Relaxed surfaces of LiP4Ga3Sn (P63mc)

Miller indices refer to the conventional cell with roughly a = 3.8 Å, c = 30.0 Å. A slab's termination, or an adsorbate's site, needn't be the most stable one. Unless it was free, the lattice is the bulk crystal's, which may come from another functional.

A (0001) slab (6 Ga, 2 Li, 8 P and 2 Sn atoms), relaxed in r2SCAN+rVV10 with the first 12 atoms held:
18
Lattice="3.8408 0 0 -1.9204 3.3262 0 0 0 41.727" pbc="T T F"
P 1.92 1.109 11.821
Ga 0 2.217 12.593
P 0 2.217 14.96
Ga 0 0 15.747
Sn 0 0 18.402
P 1.92 1.109 19.607
Li 1.92 1.109 22.12
P 0 0 23.546
Ga 0 2.217 24.441
P 0 2.217 26.801
Ga 1.92 1.109 27.573
P 1.92 1.109 29.939
Li 0 2.217 7.378
P 0 0 8.549
Ga 1.92 1.109 9.488
Ga 0 0 30.727
Sn 0 0 33.378
P 0 2.217 34.546

A (0001) slab (6 Ga, 2 Li, 8 P and 2 Sn atoms), relaxed in r2SCAN+rVV10 with the first 12 atoms held:
18
Lattice="3.8408 0 0 -1.9204 3.3262 0 0 0 41.727" pbc="T T F"
P 1.92 1.109 11.821
Ga 0 2.217 12.593
P 0 2.217 14.96
Ga 0 0 15.747
Sn 0 0 18.402
P 1.92 1.109 19.607
Li 1.92 1.109 22.12
P 0 0 23.546
Ga 0 2.217 24.441
P 0 2.217 26.801
Ga 1.92 1.109 27.573
P 1.92 1.109 29.939
Li 0 2.217 7.27
P 0 0 8.544
Ga 1.92 1.109 9.479
Ga 0 0 30.729
Sn 0 0 33.379
P 0 2.217 34.547

A (11-20) slab (36 Ga, 12 Li, 48 P and 12 Sn atoms), relaxed in r2SCAN+rVV10:
108
Lattice="6.6524 0 0 0 29.9591 0 0 0 23.8819" pbc="T T F"
P 4.286 12.336 6.828
P 2.367 27.316 6.828
P 4.593 4.743 6.934
P 2.43 7.837 6.895
P 2.059 19.722 6.934
P 4.222 22.817 6.895
P 0.023 1.403 7.148
P 6.63 16.382 7.148
Sn 6.349 11.178 7.318
Sn 0.304 26.157 7.318
Ga 0.403 8.602 7.547
Li 4.825 14.721 7.488
Ga 6.25 23.581 7.547
Li 1.828 29.701 7.488
Ga 4.76 2.519 7.604
Ga 2.568 5.607 7.577
Ga 1.892 17.499 7.604
Ga 4.084 20.586 7.577
Sn 3.355 11.276 8.93
Sn 3.297 26.255 8.93
Li 5.542 0.037 8.954
P 3.292 1.403 9.044
Ga 1.075 2.295 9.013
Ga 5.553 5.417 8.982
Ga 3.318 8.628 8.977
P 1.11 12.474 8.962
Li 1.11 15.017 8.954
P 3.36 16.383 9.044
Ga 5.577 17.274 9.013
Ga 1.1 20.397 8.982
Ga 3.334 23.607 8.977
P 5.542 27.454 8.962
P 1.122 4.67 9.104
P 5.546 7.802 9.103
P 5.53 19.649 9.104
P 1.106 22.782 9.103
P 4.457 4.678 10.942
P 2.254 7.828 10.95
P 4.433 12.477 10.929
P 2.195 19.658 10.942
P 4.398 22.808 10.95
P 2.22 27.457 10.929
Li 2.205 0.038 11.036
P 6.649 1.448 10.991
Ga 4.418 2.295 10.983
Ga 2.24 5.449 11.029
Ga 0.04 8.634 11.026
Sn 0.018 11.3 10.986
Li 4.448 15.017 11.036
P 0.003 16.428 10.991
Ga 2.235 17.275 10.983
Ga 4.413 20.429 11.029
Ga 6.612 23.613 11.026
Sn 6.635 26.28 10.986
Li 5.531 0.038 12.846
Li 1.121 15.017 12.846
P 3.323 1.448 12.891
Ga 1.091 2.295 12.899
P 1.131 4.678 12.94
Ga 5.566 5.449 12.853
P 5.581 7.828 12.932
Ga 3.366 8.634 12.856
Sn 3.344 11.3 12.896
P 3.329 16.428 12.891
Ga 5.561 17.275 12.899
P 5.521 19.658 12.94
Ga 1.087 20.429 12.853
P 1.072 22.808 12.932
Ga 3.286 23.613 12.856
Sn 3.309 26.28 12.896
P 1.107 12.477 12.952
P 5.546 27.457 12.952
P 6.618 1.403 14.837
P 4.448 4.67 14.778
P 2.22 7.802 14.779
P 0.034 16.383 14.837
P 2.204 19.649 14.778
P 4.432 22.782 14.779
Li 2.216 0.037 14.928
Ga 4.402 2.295 14.869
Ga 2.226 5.417 14.9
Ga 6.644 8.628 14.905
P 4.436 12.474 14.92
Li 4.437 15.017 14.928
Ga 2.251 17.274 14.869
Ga 4.426 20.397 14.9
Ga 0.008 23.607 14.905
P 2.216 27.454 14.92
Sn 0.029 11.276 14.952
Sn 6.624 26.255 14.952
Ga 1.434 2.519 16.278
Ga 5.895 5.607 16.305
Ga 3.729 8.602 16.335
Ga 5.219 17.499 16.278
Ga 0.758 20.586 16.305
Ga 2.923 23.581 16.335
Li 1.498 14.721 16.394
Li 5.154 29.701 16.394
Sn 3.022 11.178 16.564
Sn 3.63 26.157 16.564
P 3.349 1.403 16.733
P 3.304 16.382 16.733
P 1.267 4.743 16.948
P 5.385 19.722 16.948
P 5.756 7.837 16.987
P 0.896 22.817 16.987
P 0.96 12.336 17.054
P 5.693 27.316 17.054

A (11-21) slab (36 Ga, 12 Li, 48 P and 12 Sn atoms), relaxed in r2SCAN+rVV10 with the first 40 atoms held:
108
Lattice="6.6524 0 0 3.3262 30.0206 0 0 0 25.6874" pbc="T T F"
P 5.544 27.269 10.721
Li 5.544 29.776 10.882
P 6.652 1.179 10.973
Ga 4.435 2.072 11.03
P 4.435 4.427 11.181
Ga 2.217 5.197 11.23
P 2.217 7.559 11.382
Ga 6.652 8.345 11.432
Sn 6.652 10.994 11.602
P 4.435 12.197 11.679
Li 4.435 14.704 11.84
P 6.652 16.128 11.931
Ga 2.217 17.021 11.988
P 2.217 19.375 12.139
Ga 4.435 20.146 12.189
P 4.435 22.508 12.34
Ga 6.652 23.294 12.39
Sn 6.652 25.943 12.56
P 8.87 27.146 12.637
Li 8.87 29.653 12.798
P 3.326 1.056 12.889
Ga 1.109 1.949 12.947
P 1.109 4.304 13.098
Ga 5.544 5.074 13.147
P 5.544 7.436 13.298
Ga 3.326 8.222 13.349
Sn 3.326 10.871 13.519
P 7.761 12.074 13.596
Li 7.761 14.581 13.756
P 3.326 16.005 13.848
Ga 5.544 16.898 13.905
P 5.544 19.253 14.056
Ga 7.761 20.023 14.105
P 7.761 22.385 14.257
Ga 3.326 23.171 14.307
Sn 3.326 25.82 14.477
P 5.544 27.023 14.554
Li 5.544 29.53 14.715
P 6.652 0.933 14.806
Ga 4.435 1.826 14.863
P 6.612 1.313 7.194
P 4.558 4.738 7.168
P 2.402 7.844 7.33
P 4.261 12.337 7.557
Ga 4.754 2.478 7.723
Ga 2.539 5.57 7.853
Ga 7.019 8.558 8.005
Sn 6.328 11.145 7.952
P 6.637 16.345 8.099
P 8.728 19.69 8.112
Li 4.819 14.683 8.317
P 4.231 22.796 8.283
P 9.049 27.212 8.478
Ga 8.554 17.427 8.624
Ga 4.103 20.523 8.791
Li 8.757 29.712 8.831
Sn 6.948 26.115 8.945
Ga 1.1 2.096 9.037
Ga 6.26 23.528 8.966
P 3.32 1.263 9.099
Ga 5.531 5.26 9.248
P 1.097 4.489 9.286
P 5.508 7.633 9.486
Ga 3.287 8.491 9.462
Sn 3.348 11.141 9.591
P 7.745 12.324 9.678
Li 7.769 14.866 9.823
P 3.361 16.235 10.005
Ga 5.583 17.111 10.021
P 5.556 19.478 10.24
Ga 7.784 20.223 10.209
P 7.791 22.599 10.434
Ga 3.364 23.443 10.425
Sn 3.293 26.09 10.549
P 4.421 4.176 15.021
Ga 2.186 4.916 15.107
P 2.179 7.284 15.201
Ga 6.61 8.137 15.312
Sn 6.68 10.778 15.538
P 4.425 11.963 15.586
Li 4.443 14.496 15.78
P 6.689 15.868 15.774
Ga 2.259 16.736 15.869
P 2.233 19.112 15.953
Ga 4.461 19.843 16.078
P 4.474 22.226 16.154
Li 8.606 29.389 16.239
Ga 1.391 1.985 16.338
Ga 6.7 23.053 16.276
Sn 6.629 25.693 16.479
Ga 5.865 5.052 16.585
P 8.88 26.908 16.554
P 3.323 0.815 16.713
Ga 3.691 8.037 16.777
P 1.248 4.138 17.148
Sn 3.02 10.591 17.163
Li 8.143 14.118 17.249
Ga 5.231 16.873 17.297
P 5.729 7.235 17.363
Ga 7.435 19.961 17.525
P 7.588 11.694 17.709
P 3.312 15.735 17.682
Ga 2.95 22.96 17.724
Li 5.789 28.829 17.776
P 5.407 19.053 18.093
Sn 3.596 25.524 18.171
P 7.573 22.154 18.318
P 5.741 26.553 18.681

A (11-22) slab (36 Ga, 12 Li, 48 P and 12 Sn atoms), relaxed in r2SCAN+rVV10 with the first 42 atoms held:
108
Lattice="6.6524 0 0 0 30.2043 0 0 0 25.5274" pbc="T T F"
Li 1.109 14.615 10.768
Li 2.217 29.717 10.768
P 0 0.927 10.95
P 3.326 16.03 10.95
Ga 4.435 1.815 11.063
Ga 5.544 16.917 11.063
P 4.435 4.155 11.363
P 5.544 19.258 11.363
Ga 2.217 4.921 11.462
Ga 1.109 20.023 11.462
P 2.217 7.269 11.763
P 1.109 22.371 11.763
Ga 0 8.05 11.863
Ga 3.326 23.152 11.863
Sn 0 10.683 12.2
Sn 3.326 25.785 12.2
P 4.435 11.879 12.354
P 5.544 26.981 12.354
Li 4.435 14.37 12.673
Li 5.544 29.472 12.673
P 3.326 0.683 12.854
P 0 15.785 12.854
Ga 1.109 1.571 12.968
Ga 2.217 16.673 12.968
P 1.109 3.911 13.268
P 2.217 19.013 13.268
Ga 5.544 4.677 13.366
Ga 4.435 19.779 13.366
P 5.544 7.024 13.667
P 4.435 22.127 13.667
Ga 3.326 7.806 13.767
Ga 0 22.908 13.767
Sn 3.326 10.439 14.105
Sn 0 25.541 14.105
P 1.109 11.634 14.258
P 2.217 26.737 14.258
Li 1.109 14.126 14.578
Li 2.217 29.228 14.578
P 0 0.439 14.759
P 3.326 15.541 14.759
Ga 4.435 1.327 14.873
Ga 5.544 16.429 14.873
P 6.611 1.299 7.19
P 3.368 16.401 7.19
P 4.563 4.723 7.379
P 5.416 19.825 7.379
P 2.415 7.806 7.736
P 0.912 22.909 7.736
Ga 4.753 2.431 7.788
Ga 5.225 17.533 7.788
Ga 2.543 5.506 8.116
Ga 0.784 20.608 8.116
P 4.231 12.213 8.186
P 5.748 27.315 8.186
Ga 0.379 8.48 8.447
Ga 2.947 23.582 8.447
Sn 6.316 11.053 8.547
Sn 3.663 26.155 8.547
Li 4.554 14.678 8.721
Li 5.425 29.78 8.721
P 3.32 1.132 9.086
Ga 1.1 1.967 9.077
P 0.006 16.235 9.086
Ga 2.226 17.069 9.077
P 1.097 4.34 9.477
Ga 5.531 5.114 9.488
P 2.229 19.442 9.477
Ga 4.448 20.217 9.488
P 5.513 7.473 9.872
Ga 3.287 8.325 9.908
P 4.466 22.575 9.872
Ga 0.039 23.427 9.908
Sn 3.348 10.963 10.192
Sn 6.631 26.065 10.192
P 1.081 12.12 10.356
P 2.245 27.223 10.356
P 4.419 3.662 15.178
P 5.56 18.764 15.178
Ga 2.184 4.395 15.314
Ga 1.142 19.497 15.314
P 2.18 6.754 15.558
P 1.146 21.856 15.558
Ga 6.608 7.58 15.719
Ga 3.371 22.682 15.719
Sn 0.03 10.196 16.106
Li 4.7 13.89 16.091
Sn 3.296 25.298 16.106
Li 5.279 28.992 16.091
P 4.427 11.397 16.237
P 5.551 26.5 16.237
Ga 1.391 1.393 16.354
Ga 1.935 16.495 16.354
P 3.324 0.202 16.655
P 0.002 15.305 16.655
Ga 5.862 4.437 16.795
Ga 4.117 19.539 16.795
Ga 3.696 7.43 17.165
Ga 6.282 22.533 17.165
P 1.245 3.489 17.3
P 2.081 18.591 17.3
Li 0.848 13.232 17.589
Li 2.478 28.334 17.589
P 5.724 6.566 17.708
P 4.254 21.668 17.708
Sn 3.084 9.946 17.817
Sn 0.242 25.048 17.817
P 0.908 10.912 18.351
P 2.418 26.014 18.351
